Relaxed structures: amorphous SiO2/HfO2 with an oxide layer of 75% Mg and 25% U

Each slab has the added oxide between SiO2 below and HfO2 above. Learned potentials melted, quenched and relaxed it. DFT then relaxed only its middle, for up to 12 steps.

A slab (Hf24Mg6O108Si24U2), relaxed in r2SCAN:
164
Lattice="10.5 0 0 0 10.5 0 0 0 28" pbc="T T F"
O 4.016 4.548 5.003
O 1.372 5.433 5.122
O 9.2 5.596 5.075
O 5.059 8.904 5.083
O 6.581 5.103 5.209
O 3.246 7.139 5.182
O 7.426 7.683 5.248
O 7.062 10.428 5.321
O 5.934 2.507 5.367
O 8.515 2.015 5.47
O 2.529 9.743 5.461
O 0.161 3.307 5.643
Si 2.9 5.617 5.59
Si 5.436 4.038 5.674
Si 7.759 6.128 5.657
Si 6.535 8.962 5.75
O 0.315 0.647 5.772
Si 0.003 4.905 5.796
Si 3.629 8.592 5.754
Si 7.073 1.446 5.9
Si 9.963 1.967 6.173
Si 1.467 10.311 6.546
O 2.956 5.472 7.215
O 5.168 4.098 7.289
O 7.894 6.068 7.268
O 0.84 8.974 7.264
O 10.377 5.223 7.395
O 3.792 8.636 7.39
O 6.391 8.9 7.389
O 7.075 1.338 7.519
O 2.117 0.875 7.619
O 5.305 6.587 7.749
O 9.82 1.981 7.793
Si 4.356 5.309 8.014
O 4.625 1.343 8.098
Si 5.158 8.145 8.131
Si 9.157 5.873 8.248
O 9.132 10.023 8.33
Si 10.232 8.848 8.455
O 9.508 7.429 8.56
Si 3.142 1.113 8.83
Si 6.128 1.693 8.794
Si 8.845 1.029 8.864
O 6.318 3.164 9.461
O 9.056 4.89 9.466
O 4.177 5.198 9.63
O 3.215 10.171 9.572
O 7.29 0.875 9.686
O 2.714 2.251 9.81
O 5.04 8.32 9.778
O 0.426 9.031 9.903
O 9.634 1.359 10.27
Si 3.739 9.072 10.569
Si 6.65 3.84 10.92
O 2.58 8.002 10.934
Mg 1.761 3.245 11.033
O 7.227 5.373 11.019
O 0.269 6.553 10.967
Si 0.955 7.99 11.02
Mg 6.258 7.076 11.23
Si 4.126 5.042 11.339
Hf 9.397 5.154 11.404
O 7.935 3.047 11.625
Si 9.305 2.107 11.677
O 5.224 3.808 11.665
O 10.409 3.348 11.75
O 2.674 4.649 11.833
O 4.286 9.831 11.87
O 4.747 6.335 12.077
O 7.23 8.438 12.207
O 0.462 8.857 12.374
Mg 8.928 9.599 12.436
O 9.365 1.011 12.851
O 9.034 6.037 13.085
Si 4.085 10.044 13.463
Si 1.237 8.557 13.833
Si 6.849 8.604 13.799
O 3.957 1.071 13.949
O 1.38 6.972 13.852
O 2.719 9.267 13.95
O 5.345 9.226 14.1
O 7.989 9.647 14.255
O 3.686 4.087 14.701
O 6.972 7.264 14.716
Mg 5.579 5.737 14.769
Mg 9.392 0.299 14.939
Hf 9.028 5.535 14.946
O 0.269 9.242 14.919
O 0.308 4.542 15.027
O 7.34 4.457 14.952
Hf 2.314 5.616 15.018
O 3.942 6.865 15.246
Hf 3.77 2.312 15.521
O 9.408 1.773 16.301
O 9.323 7.017 16.346
O 1.935 1.946 16.371
O 4.648 0.011 16.472
O 5.544 2.386 16.45
O 1.799 7.142 16.517
Mg 7.62 8.191 16.549
U 3.814 8.615 16.61
O 5.667 5.258 16.724
O 2.108 4.593 16.808
O 9.011 9.674 16.786
Hf 0.419 3.42 16.878
Hf 6.986 3.767 16.869
O 9.017 4.426 16.926
O 2.022 9.694 16.919
O 5.652 8.104 16.979
Hf 0.273 8.526 17.03
Hf 2.131 0.828 18.245
U 8.981 0.798 18.171
Hf 5.375 0.957 18.192
O 7.337 2.083 18.17
O 3.725 2.016 18.328
Hf 2.122 5.939 18.316
Hf 9.075 6 18.314
O 7.491 7.205 18.305
O 3.685 7.369 18.294
O 0.286 1.97 18.431
Hf 5.565 6.323 18.366
O 0.239 7.218 18.555
O 0.369 4.641 18.681
O 7.198 4.731 18.745
O 0.218 9.957 18.679
O 7.278 10.167 18.694
O 3.844 4.957 18.843
O 3.835 10.007 18.761
O 2.038 0.658 20.406
O 5.541 0.657 20.404
O 9.037 0.657 20.409
O 2.039 5.906 20.395
O 5.541 5.907 20.394
O 9.039 5.906 20.393
O 2.039 3.377 20.593
O 5.537 3.378 20.595
O 9.038 3.379 20.595
O 2.039 8.632 20.599
O 5.538 8.631 20.598
O 9.039 8.631 20.599
Hf 0.289 4.492 20.876
Hf 3.788 4.491 20.878
Hf 7.287 4.493 20.876
Hf 0.289 9.745 20.891
Hf 3.789 9.744 20.889
Hf 7.289 9.745 20.89
Hf 2.038 1.908 21.988
Hf 5.538 1.906 21.988
Hf 9.037 1.91 21.99
Hf 2.038 7.153 21.981
Hf 5.538 7.154 21.981
Hf 9.038 7.152 21.981
O 0.289 0.612 22.366
O 3.793 0.61 22.363
O 7.287 0.611 22.365
O 0.289 3.054 22.405
O 3.787 3.052 22.409
O 7.286 3.054 22.407
O 0.288 5.857 22.351
O 3.79 5.857 22.351
O 7.291 5.859 22.351
O 0.289 8.298 22.41
O 3.787 8.298 22.411
O 7.286 8.298 22.409

A slab (Hf24Mg6O108Si24U2), relaxed in r2SCAN:
164
Lattice="10.5 0 0 0 10.5 0 0 0 29" pbc="T T F"
O 6.726 3.791 5.428
O 4.233 2.712 5.498
O 1.91 1.123 5.887
O 9.252 4.657 5.924
Si 5.255 3.833 6.113
O 4.84 5.424 6.092
O 0.233 6.815 6.241
O 0.331 9.541 6.263
Si 3.357 1.663 6.414
Si 7.985 3.82 6.456
O 4.16 0.255 6.642
O 8.543 8.26 6.717
O 8.288 2.269 6.774
Si 10.364 5.351 6.879
Si 10.164 8.204 6.876
Si 1.011 0.326 6.989
O 1.026 4.237 7.022
O 6.202 9.382 7.116
O 4.175 7.852 7.248
Si 4.406 6.244 7.458
Si 4.647 9.438 7.495
O 10.489 1.35 7.694
O 2.946 2.609 7.695
O 5.408 3.419 7.71
O 7.623 4.59 7.846
O 3.037 5.492 7.848
Si 7.622 9.087 7.769
Si 8.918 1.454 8.013
Si 2.288 4.052 8.023
O 8.337 10.475 8.106
O 1.908 10.267 8.213
O 9.9 5.67 8.412
O 10.433 8.205 8.49
Si 6.268 4.406 8.699
O 5.475 5.844 8.666
O 4.267 9.809 9.036
O 7.386 8.302 9.155
O 8.599 2.178 9.41
Si 10.288 6.881 9.418
O 1.99 4.01 9.633
Si 2.772 9.962 9.554
O 1.227 6.521 10.007
O 6.695 4.136 10.199
O 2.768 0.737 10.534
O 2.631 8.617 10.458
Si 6.582 8.778 10.543
Si 2.106 5.33 10.555
O 3.561 5.991 10.716
O 9.224 6.565 10.656
O 6.385 10.427 10.696
O 5.174 8.024 10.777
Si 9.225 1.996 10.882
O 10.284 0.793 10.962
Mg 8.18 4.9 11.163
Si 3.685 7.564 11.167
O 9.993 3.37 11.392
O 10.29 8.706 11.389
O 7.437 8.36 11.792
Si 6.567 0.975 11.915
O 7.984 1.75 11.864
Si 2.544 0.914 12.111
O 5.446 2.182 12.072
O 1.595 4.912 12.084
Si 10.467 10.108 12.07
O 1.951 2.382 12.271
Si 0.794 3.498 12.472
Hf 9.028 7.645 12.557
O 1.495 10.249 12.616
O 3.296 7.476 12.74
O 6.912 4.189 12.989
O 3.737 0.413 13.085
O 8.808 5.668 13.103
Si 5.521 3.377 13.187
O 9.523 10.202 13.316
O 6.581 0.191 13.359
O 4.262 4.263 13.62
Mg 2.839 5.696 13.648
Mg 2.833 9.072 13.71
O 0.327 3.522 13.944
O 0.167 7.884 13.988
Si 7.833 4.917 14.153
O 7.895 8.016 14.347
Mg 8.118 9.949 14.499
O 5.827 2.542 14.636
O 4.765 9.121 14.669
U 5.053 0.435 14.883
O 8.589 3.891 15.188
O 6.848 5.71 15.179
O 2.023 6.755 15.303
O 1.999 9.557 15.461
O 3.458 1.532 15.553
Mg 4.113 3.453 15.691
O 2.349 4.192 15.732
Mg 0.271 3.578 15.808
U 0.429 8.163 15.844
O 7.428 0.776 15.911
Hf 7.568 7.298 16.163
Hf 7.404 2.693 16.368
O 8.846 9.118 16.384
O 9.509 6.575 16.504
O 9.655 2.217 17.025
Hf 2.302 5.665 16.977
O 4.604 10.315 16.97
Hf 2.536 0.325 17.066
O 5.539 3.048 17.07
O 0.422 10.034 17.349
O 4.196 5.662 17.382
O 6.079 7.824 17.405
Hf 8.706 0.244 17.653
O 0.6 4.645 17.656
O 1.212 7.472 17.688
O 1.883 1.969 17.98
O 7.609 5.785 18.168
O 7.56 2.109 18.332
Hf 9.588 5.885 18.529
O 2.693 9.593 18.645
O 7.253 9.938 18.621
Hf 5.606 6.067 18.722
Hf 5.367 9.393 18.675
Hf 0.188 2.556 18.782
Hf 5.718 2.439 19.014
Hf 0.843 9.133 19.078
O 9.986 0.643 19.37
O 4.733 0.783 19.422
O 9.848 7.703 19.421
O 9.595 4.134 19.508
O 4.941 4.23 19.478
O 4.667 7.659 19.498
O 0.621 2.455 21.104
O 5.87 2.458 21.103
O 0.618 5.945 21.105
O 5.87 5.948 21.105
O 0.617 9.446 21.102
O 5.866 9.451 21.1
O 3.343 2.448 21.304
O 8.591 2.449 21.298
O 3.341 5.946 21.305
O 8.591 5.948 21.301
O 3.338 9.444 21.298
O 8.59 9.449 21.292
Hf 4.452 0.696 21.585
Hf 9.704 0.699 21.584
Hf 4.457 4.197 21.592
Hf 9.707 4.198 21.588
Hf 4.452 7.695 21.588
Hf 9.703 7.698 21.584
Hf 1.868 2.445 22.691
Hf 7.119 2.447 22.688
Hf 1.867 5.943 22.693
Hf 7.119 5.948 22.691
Hf 1.866 9.442 22.689
Hf 7.118 9.448 22.684
O 0.57 0.699 23.058
O 3.011 0.69 23.111
O 5.821 0.701 23.057
O 8.263 0.696 23.109
O 0.574 4.198 23.066
O 3.016 4.193 23.117
O 5.824 4.201 23.067
O 8.266 4.196 23.111
O 0.57 7.695 23.061
O 3.011 7.695 23.116
O 5.822 7.702 23.059
O 8.263 7.701 23.11

A slab (Hf24Mg6O108Si24U2), relaxed in r2SCAN:
164
Lattice="10.5 0 0 0 10.5 0 0 0 29" pbc="T T F"
O 2.177 1.953 5.095
O 4.917 3.121 5.357
O 10.025 1.533 5.513
O 7.594 2.522 5.609
O 1.139 9.95 5.615
O 7.888 10.375 5.742
Si 1.027 1.058 5.873
Si 3.613 2.255 5.868
O 4.228 0.771 6.042
O 7.317 7.693 6.139
Si 8.544 1.323 6.158
Si 6.32 3.353 6.194
O 6.665 4.953 6.201
O 0.892 7.412 6.354
O 9.104 5.886 6.474
O 3.289 8.769 6.493
O 0.946 4.78 6.696
Si 1.653 8.799 6.662
Si 7.343 9.203 6.742
Si 7.544 6.204 6.782
Si 0.102 6.146 7.003
Si 4.272 9.977 7.011
O 5.803 9.532 7.134
O 3.107 3.1 7.168
O 1.308 1.248 7.479
O 6.145 2.661 7.672
Si 2.081 4.221 7.703
O 8.712 1.345 7.802
O 8.376 9.32 8.022
O 3.034 5.487 8.059
O 1.35 9.315 8.204
O 3.615 0.023 8.396
O 7.179 6.339 8.36
Si 2.012 0.276 8.59
O 10.498 6.438 8.583
Si 8.544 0.18 8.926
O 1.371 3.712 9.087
Si 5.947 3.04 9.239
Si 4.046 5.675 9.324
O 5.036 4.419 9.395
O 4.866 7.154 9.453
Mg 7.096 7.912 9.466
O 7.364 3.299 9.836
O 9.825 10.397 9.839
O 5.17 1.746 9.895
O 7.362 0.364 9.969
O 1.737 0.721 10.107
Mg 7.766 5.098 10.092
Si 10.016 6.489 10.124
O 9.825 4.845 10.378
O 8.543 7.035 10.365
O 5.496 9.46 10.426
Si 0.502 3.7 10.457
O 3.091 5.723 10.646
Si 5.932 0.577 10.706
O 10.273 2.292 10.738
Si 4.44 8.254 10.656
O 2.868 8.551 10.652
Si 0.275 0.757 10.834
O 0.579 7.064 11.176
O 1.423 4.037 11.738
O 7.264 4.81 12.05
U 2.446 6.984 12.114
O 4.582 7.481 12.075
O 5.824 0.99 12.249
O 0.267 0.154 12.311
O 8.002 7.242 13.055
O 7.463 9.902 13.118
Si 1.073 4.156 13.344
O 9.99 4.488 13.449
O 2.289 8.109 13.609
Si 6.39 0.505 13.738
U 7.967 5.183 13.697
O 1.965 5.514 13.768
Si 8.132 8.641 13.816
Si 0.074 10.477 13.936
O 1.547 2.865 14.129
O 9.752 8.982 14.136
O 1.562 0.049 14.613
O 9.58 1.02 14.597
O 5.225 10.259 14.595
O 7.005 1.619 14.732
O 6.183 4.58 14.806
Mg 3.346 9.672 14.928
O 4.261 2.553 15.306
O 8.512 5.828 15.334
O 7.542 8.398 15.324
Si 4.949 3.963 15.645
Hf 2.495 6.645 15.626
Hf 2.146 1.828 15.741
O 3.877 7.972 15.658
O 3.762 5.056 15.837
O 0.67 7.273 15.843
Hf 9.401 7.901 16.22
Mg 5.443 1.089 16.252
Mg 5.725 8.213 16.264
Hf 8.681 1.505 16.369
O 3.473 0.453 16.662
O 0.397 1.423 16.834
O 1.929 3.461 16.874
O 8.461 3.455 16.871
O 7.173 0.548 17.099
O 5.456 3.855 17.244
O 9.527 9.537 17.256
O 5.958 6.553 17.4
Hf 7.319 5.035 17.494
O 8.793 6.587 17.603
O 2.424 6.335 17.694
Hf 3.418 4.577 17.98
O 5.326 9.062 18.027
O 1.932 9.204 18.271
Hf 0.606 2.9 18.37
Hf 3.74 10.157 18.673
Hf 0.28 10.321 18.676
O 9.412 1.548 18.778
Mg 6.841 10.215 18.827
O 5.267 1.061 18.995
O 1.796 1.335 18.956
O 2.125 3.904 19.278
Hf 5.498 7.256 19.306
O 7.369 5.426 19.45
Hf 1.823 7.342 19.39
O 4.25 5.471 19.529
Hf 8.981 7.153 19.52
O 0.207 5.755 19.599
O 7.295 8.245 19.552
O 0.027 8.393 19.569
O 3.701 8.145 19.705
O 7.295 2.947 20.44
O 0.225 2.933 20.484
O 0.16 0.32 20.696
O 3.541 0.278 20.674
O 7.362 0.407 20.68
O 3.878 2.849 20.65
Hf 5.614 1.893 20.848
Hf 8.975 1.894 20.899
Hf 2.119 1.996 20.963
O 2.024 6.377 21.317
O 5.526 6.376 21.311
O 9.038 6.373 21.316
Hf 0.296 4.839 21.515
Hf 3.796 4.843 21.514
Hf 7.301 4.84 21.513
O 9.044 3.85 22.021
O 2.045 3.854 22.012
O 5.546 3.857 22.011
O 2.029 8.947 21.993
O 5.534 8.949 21.982
O 9.029 8.944 21.996
Hf 0.275 10.046 22.541
Hf 3.776 10.049 22.53
Hf 7.277 10.048 22.542
O 2.035 0.884 22.696
O 5.533 0.884 22.698
O 9.036 0.88 22.714
Hf 2.032 7.279 23.122
Hf 5.532 7.285 23.117
Hf 9.035 7.276 23.124
O 0.286 6.025 23.26
O 3.785 6.029 23.254
O 7.286 6.031 23.251
O 0.281 8.466 23.842
O 3.788 8.47 23.834
O 7.275 8.469 23.842

A slab (Hf24Mg6O108Si24U2), relaxed in r2SCAN:
164
Lattice="10.5 0 0 0 10.5 0 0 0 29" pbc="T T F"
O 7.251 0.693 5.424
O 4.544 0.043 5.508
O 0.292 7.362 5.455
O 9.718 9.804 5.54
O 3.735 7.748 5.649
O 1.915 9.595 5.58
O 5.562 2.706 5.898
O 0.119 4.393 5.873
Si 0.486 8.895 6.025
Si 3.477 9.357 6.03
Si 5.759 1.071 6.061
Si 8.717 0.44 6.156
O 9.642 1.796 6.155
O 4.323 5.068 6.155
Si 0.344 5.976 6.352
Si 3.5 6.407 6.612
Si 5.507 4.121 6.77
O 1.92 6.02 6.829
Si 10.071 3.192 6.867
O 6.832 5.11 6.902
O 9.479 6.137 7.281
O 8.721 3.647 7.632
O 8.28 10.356 7.628
O 5.866 0.78 7.658
O 3.101 1.783 7.742
O 0.529 8.757 7.659
O 3.595 9.379 7.659
Si 8.234 5.179 7.769
O 4.152 6.838 8.039
O 6.113 8.684 8.044
O 0.654 3.058 8.083
O 5.189 3.599 8.278
Si 6.819 10.139 8.311
Si 4.563 8.34 8.463
Si 1.673 1.929 8.616
O 0.574 0.648 8.655
Si 4.149 2.411 8.924
Si 0.458 9.596 9.031
O 7.989 5.537 9.342
O 2.58 2.545 9.878
O 9.686 9.09 9.867
O 6.986 10.109 9.931
O 4.353 8.579 10.011
O 4.911 1.638 10.062
O 1.714 9.459 10.052
O 6.926 7.475 10.697
Si 7.935 6.193 10.822
Si 6.951 9.048 11.159
O 9.376 6.878 11.297
Si 9.617 8.484 11.373
Mg 3.798 1.59 11.603
Si 4.187 8.78 11.578
Si 1.592 9.922 11.601
O 1.175 0.958 11.954
O 7.517 5.125 11.971
O 8.316 9.195 12.045
O 3.194 10.042 11.969
O 5.643 9.251 12.103
O 3.339 7.547 12.161
O 0.471 8.882 12.175
O 4.285 1.895 13.398
Si 0.786 1.317 13.531
O 9.803 1.897 13.504
Si 7.35 4.953 13.611
O 2.042 5.103 14.027
O 5.173 7.205 14.038
O 7.831 6.594 14.081
O 1.856 2.393 14.177
O 8.453 3.935 14.243
O 5.924 4.622 14.184
U 3.114 6.972 14.188
O 1.077 0.003 14.364
O 1.203 7.519 14.444
Si 3.442 2.068 14.7
Mg 9.75 7.025 14.743
Si 8.976 2.481 14.816
Si 6.552 7.36 14.907
O 3.244 8.735 15.303
O 6.66 8.923 15.303
O 7.969 1.384 15.389
O 3.525 3.446 15.649
O 9.806 8.764 15.601
O 10.492 5.443 15.702
U 1.483 4.273 15.816
O 3.559 0.933 15.868
O 10.233 2.717 15.9
Hf 1.209 9.207 15.861
Mg 8.264 9.927 15.941
Mg 5.132 4.794 15.978
O 3.323 6.066 16
Mg 4.859 9.624 16.076
O 6.447 6.402 16.179
O 1.151 0.066 17.474
O 1.653 2.72 17.579
O 1.534 7.97 17.595
O 5.243 0.229 17.721
O 5.209 2.792 17.692
O 1.659 5.326 17.731
O 4.907 8.103 17.691
O 8.545 0.291 17.762
O 8.345 8.144 17.757
Hf 3.501 1.66 17.904
O 8.503 2.813 17.868
O 4.95 5.472 17.91
O 8.495 5.621 17.939
Hf 10.239 1.682 17.972
Hf 3.271 6.835 18.117
Hf 6.826 6.856 18.147
Hf 6.879 1.654 18.2
Mg 10.101 6.861 18.248
Hf 8.598 4.267 19.346
Hf 1.41 9.433 19.267
Hf 4.992 9.427 19.323
Hf 8.509 9.424 19.32
O 3.341 3.08 19.436
O 10.381 3.055 19.443
Hf 1.564 4.184 19.394
Hf 5.091 4.168 19.396
O 3.255 0.405 19.513
O 3.197 8.35 19.542
O 10.258 8.373 19.544
O 6.686 8.346 19.621
O 10.321 0.431 19.71
O 6.802 3.07 19.655
O 6.802 0.389 19.785
O 3.221 5.647 19.803
O 6.747 5.602 19.814
O 10.367 5.551 19.803
O 1.532 4.493 21.449
O 5.031 4.491 21.447
O 8.529 4.494 21.45
O 1.533 9.744 21.446
O 5.03 9.74 21.448
O 8.529 9.743 21.445
O 1.532 1.77 21.642
O 5.031 1.767 21.642
O 8.53 1.77 21.641
O 1.53 7.019 21.64
O 5.031 7.016 21.642
O 8.53 7.018 21.641
Hf 3.28 0.653 21.933
Hf 6.78 0.653 21.932
Hf 10.28 0.656 21.928
Hf 3.279 5.902 21.93
Hf 6.779 5.902 21.933
Hf 10.28 5.904 21.933
Hf 1.532 3.239 23.033
Hf 5.031 3.238 23.03
Hf 8.531 3.238 23.032
Hf 1.532 8.489 23.029
Hf 5.031 8.486 23.031
Hf 8.531 8.489 23.028
O 3.281 4.53 23.403
O 6.778 4.529 23.405
O 10.28 4.532 23.405
O 3.28 9.779 23.404
O 6.781 9.78 23.404
O 10.28 9.782 23.398
O 3.281 2.089 23.459
O 6.781 2.089 23.458
O 10.281 2.091 23.457
O 3.28 7.338 23.455
O 6.781 7.339 23.457
O 10.281 7.342 23.456

A slab (Hf24Mg6O108Si24U2), relaxed in r2SCAN:
164
Lattice="10.5 0 0 0 10.5 0 0 0 29" pbc="T T F"
O 6.674 5.241 5.448
O 9.338 4.465 5.588
O 5.724 2.921 5.692
O 8.583 6.984 5.677
O 5.652 0.36 5.821
O 3.814 4.537 5.903
O 0.122 8.522 5.919
O 7.84 9.416 5.915
O 0.932 2.723 5.964
Si 5.435 4.437 6.146
Si 8.158 5.497 6.077
O 5.369 8.294 6.068
O 1.144 0.239 6.162
O 3.397 1.702 6.255
O 3.029 6.829 6.284
Si 9.041 8.372 6.333
Si 5.002 1.686 6.438
Si 0.051 3.935 6.542
Si 6.322 9.556 6.481
Si 1.845 1.586 6.665
O 1.177 5.092 6.764
O 2.973 9.179 6.809
Si 1.333 9.261 6.766
Si 2.759 5.348 6.865
Si 4.019 7.942 6.9
O 5.596 4.886 7.709
O 8.157 5.403 7.705
O 9.838 3.473 7.937
O 5.412 1.902 7.983
O 8.956 8.503 7.955
O 6.14 9.698 8.099
O 1.737 1.59 8.284
O 4.577 7.365 8.336
O 0.969 8.95 8.323
O 3.217 5.222 8.448
Si 8.679 4.283 8.755
Si 4.744 5.787 8.762
O 9.903 0.354 9.017
Si 9.995 9.21 8.968
O 7.448 3.324 9.213
Si 6.18 2.351 9.348
Si 0.808 1.061 9.471
Si 6.268 9.958 9.696
O 6.745 0.971 9.961
O 5.547 5.704 10.118
O 9.122 4.924 10.152
O 7.358 8.939 10.281
O 1.835 0.038 10.36
O 5.162 3.106 10.369
O 10.158 8.685 10.514
Mg 2.959 8.779 10.556
O 4.916 9.769 10.633
O 0.511 1.965 10.78
O 3.019 6.89 10.853
Si 5.489 4.479 11.198
O 7.957 6.747 11.547
Si 8.359 5.197 11.576
Si 7.456 8.232 11.749
Si 1.381 0.932 11.753
O 6.969 4.372 11.831
Si 3.015 5.93 12.106
O 4.294 4.899 12.178
O 1.639 5.01 12.225
Si 10.167 8.914 12.176
O 5.989 8.243 12.431
O 3.354 9.161 12.425
Si 4.913 9.506 12.38
O 2.521 1.632 12.545
O 8.595 9.04 12.581
O 0.459 10.34 12.556
O 9.369 4.921 12.762
O 0.479 7.859 13.065
O 5.382 10.477 13.541
O 2.859 6.705 13.566
U 0.578 5.203 13.929
Mg 2.105 8.899 13.871
O 0.636 3.183 14.266
O 3.219 3.852 14.471
U 2.711 2.081 14.707
O 2.955 0.125 14.777
Si 3.168 6.624 15.213
O 4.61 6.008 15.344
O 9.967 5.192 15.381
O 4.798 1.952 15.476
Mg 6.237 6.946 15.582
O 2.848 8.194 15.596
Hf 5.037 10.465 15.636
O 6.997 5.174 15.818
O 1.955 5.733 15.813
O 6.458 8.902 15.832
Mg 5.105 4.05 15.9
Mg 10.383 3.17 16.142
O 1.452 1.741 16.255
O 3.784 10.25 17.323
O 6.166 0.381 17.38
O 8.847 3.355 17.484
O 3.572 3.777 17.541
O 6.224 3.447 17.574
O 0.933 3.842 17.619
O 6.272 7.041 17.608
O 8.7 7.137 17.564
O 8.658 0.14 17.659
Hf 7.423 5.283 17.709
O 3.603 6.931 17.726
Hf 2.478 8.7 17.704
Hf 7.417 8.855 17.701
O 1.06 7.216 17.985
Hf 7.428 1.856 18.06
Mg 2.161 2.161 18.053
Hf 2.149 5.395 18.052
O 0.992 9.834 18.266
Hf 4.809 0.133 19.116
Hf 4.818 3.556 19.142
Hf 9.946 6.972 19.146
Hf 10.021 0.18 19.177
Hf 10.126 3.603 19.185
Hf 4.952 7.033 19.175
O 6.064 8.94 19.207
O 0.649 1.861 19.265
O 6.001 5.261 19.291
O 3.489 1.779 19.51
O 6.015 1.792 19.501
O 8.712 5.289 19.506
O 0.733 5.323 19.569
O 3.469 8.839 19.554
O 8.944 8.807 19.586
O 8.665 1.889 19.663
O 3.48 5.286 19.665
O 4.628 0.06 21.278
O 9.879 0.068 21.282
O 4.622 3.563 21.273
O 9.873 3.577 21.279
O 4.629 7.058 21.281
O 9.881 7.082 21.29
O 2.098 0.066 21.474
O 7.348 0.067 21.478
O 2.092 3.566 21.466
O 7.345 3.572 21.473
O 2.099 7.069 21.477
O 7.351 7.071 21.485
Hf 3.209 1.817 21.755
Hf 8.458 1.821 21.759
Hf 3.212 5.315 21.756
Hf 8.463 5.321 21.769
Hf 3.214 8.817 21.761
Hf 8.467 8.821 21.773
Hf 0.625 0.07 22.867
Hf 5.874 0.064 22.866
Hf 0.625 3.57 22.862
Hf 5.87 3.565 22.861
Hf 0.63 7.071 22.872
Hf 5.876 7.064 22.869
O 4.573 1.816 23.232
O 9.824 1.829 23.233
O 4.577 5.309 23.235
O 9.832 5.325 23.242
O 4.579 8.813 23.239
O 1.768 1.82 23.285
O 7.015 1.818 23.284
O 1.774 5.316 23.284
O 7.02 5.314 23.294
O 1.774 8.821 23.29
O 7.02 8.818 23.296
O 9.83 8.829 23.253

A slab (Hf24Mg6O108Si24U2), relaxed in r2SCAN:
164
Lattice="10.5 0 0 0 10.5 0 0 0 29" pbc="T T F"
O 9.456 5.36 5.476
O 6.75 5.894 5.498
O 4.896 7.964 5.472
O 4.37 0.25 5.772
O 0.571 7.324 5.772
O 1.628 4.806 5.858
O 4.18 5.397 5.93
O 2.514 9.02 5.874
Si 5.356 6.507 6.091
O 6.089 2.103 6.239
O 3.513 2.834 6.217
Si 0.357 5.767 6.211
Si 4.083 9.208 6.196
O 0.042 10.028 6.226
Si 8.049 5.33 6.303
Si 1.043 8.726 6.433
Si 3.06 4.377 6.531
Si 4.574 1.642 6.59
O 7.927 3.803 6.811
O 8.487 1.21 7.008
Si 7.349 2.369 7.22
Si 9.803 0.37 7.43
O 8.207 6.273 7.623
O 5.62 6.753 7.674
O 0.142 5.611 7.832
O 4.476 9.098 7.777
O 1.114 8.47 8.025
O 0.369 1.413 8.135
O 4.504 1.344 8.195
O 2.906 4.525 8.154
Si 4.758 7.742 8.611
O 9.441 9.755 8.559
Si 9.351 6.058 8.737
O 6.78 2.412 8.756
O 3.315 7.041 8.777
Si 0.017 8.71 9.183
Si 5.378 1.917 9.421
Si 2.896 5.609 9.381
O 9.53 7.439 9.574
Si 0.48 1.69 9.731
O 1.013 3.196 9.719
O 9.362 4.904 9.87
O 1.405 5.735 10.037
O 5.315 8.107 10.107
O 4.73 3.142 10.17
O 9.462 1.624 10.302
Si 0.392 4.512 10.344
O 5.481 0.747 10.512
O 1.477 0.767 10.615
O 3.879 5.369 10.621
O 0.764 8.839 10.618
O 3.249 9.408 11.216
O 8.887 9.735 11.396
Si 4.34 4.034 11.469
Si 4.668 8.702 11.498
Si 1.72 9.891 11.48
Si 8.894 0.776 11.576
Mg 9.229 7.94 11.677
O 0.368 4.312 11.928
O 7.445 1.314 12.035
Si 5.923 0.731 12.085
O 5.669 4.43 12.333
O 5.69 9.632 12.344
O 3.183 3.417 12.36
O 4.425 7.447 12.548
O 9.982 1.292 12.741
O 10.285 6.722 12.802
O 7.694 7.333 12.812
Si 0.779 5.474 12.979
Mg 6.115 6.167 13.048
O 2.307 5.969 13.104
O 1.421 9.906 13.06
O 5.238 1.641 13.213
Mg 6.44 3.267 13.804
Si 3.424 6.935 13.774
Mg 3.559 2.493 13.962
O 8.204 2.365 14.335
O 0.293 4.63 14.277
O 7.571 5.172 14.281
U 10.11 2.354 14.412
O 4.658 6.113 14.538
U 8.67 6.807 14.546
O 2.685 7.994 14.694
O 9.633 8.617 14.735
Hf 1.426 9.47 15.138
O 1.846 2.689 15.303
O 4.893 3.526 15.256
O 2.774 0.276 15.653
O 10.313 0.618 15.688
O 7.072 7.508 15.673
Si 4.477 5.013 15.774
O 2.894 5.09 15.958
O 10.16 6.301 16.016
Mg 8.814 9.775 16.073
O 9.768 3.203 16.162
Hf 1.02 4.674 16.202
Hf 2.99 1.742 17.049
O 5.235 5.506 17.16
O 0.876 8.812 17.213
O 8.292 0.594 17.504
O 8.504 8.468 17.519
O 4.926 8.419 17.634
O 4.774 0.952 17.712
Hf 10.088 1.729 17.736
Hf 6.581 7.284 17.659
O 1.018 3.347 17.799
O 8.305 5.924 17.79
O 1.302 5.96 17.83
O 1.482 0.899 17.977
Hf 10.058 7.059 17.992
Mg 6.658 1.67 18.096
O 3.397 3.352 18.522
O 6.459 3.429 18.782
O 9.065 2.904 18.856
Hf 4.991 9.797 19.017
Hf 4.868 4.612 19.083
Hf 1.211 9.695 19.076
Hf 1.599 4.619 19.228
Hf 8.152 4.565 19.224
Hf 8.35 9.672 19.193
O 6.734 8.498 19.335
O 10.104 0.472 19.541
O 10.129 8.402 19.524
O 10.121 5.552 19.646
O 6.471 5.855 19.638
O 3.104 10.168 19.602
O 6.671 0.489 19.653
O 3.204 5.719 19.717
O 1.359 4.506 21.305
O 4.865 4.507 21.307
O 8.359 4.503 21.309
O 1.358 9.755 21.305
O 4.869 9.756 21.306
O 8.359 9.754 21.309
O 1.358 1.779 21.498
O 4.861 1.781 21.5
O 8.358 1.779 21.506
O 1.36 7.03 21.497
O 4.863 7.031 21.501
O 8.361 7.029 21.503
Hf 3.11 0.667 21.789
Hf 6.609 0.663 21.794
Hf 10.108 0.664 21.792
Hf 3.111 5.916 21.789
Hf 6.612 5.914 21.793
Hf 10.109 5.915 21.791
Hf 4.861 3.25 22.889
Hf 8.359 3.25 22.892
Hf 1.36 3.25 22.887
Hf 1.362 8.5 22.888
Hf 4.864 8.5 22.89
Hf 8.362 8.499 22.892
O 3.108 2.102 23.313
O 6.607 2.1 23.32
O 10.11 2.102 23.317
O 3.109 4.543 23.259
O 6.609 4.54 23.266
O 10.108 4.542 23.263
O 6.612 7.349 23.319
O 3.111 7.353 23.314
O 10.113 7.352 23.315
O 3.111 9.793 23.258
O 6.611 9.79 23.268
O 10.11 9.792 23.265
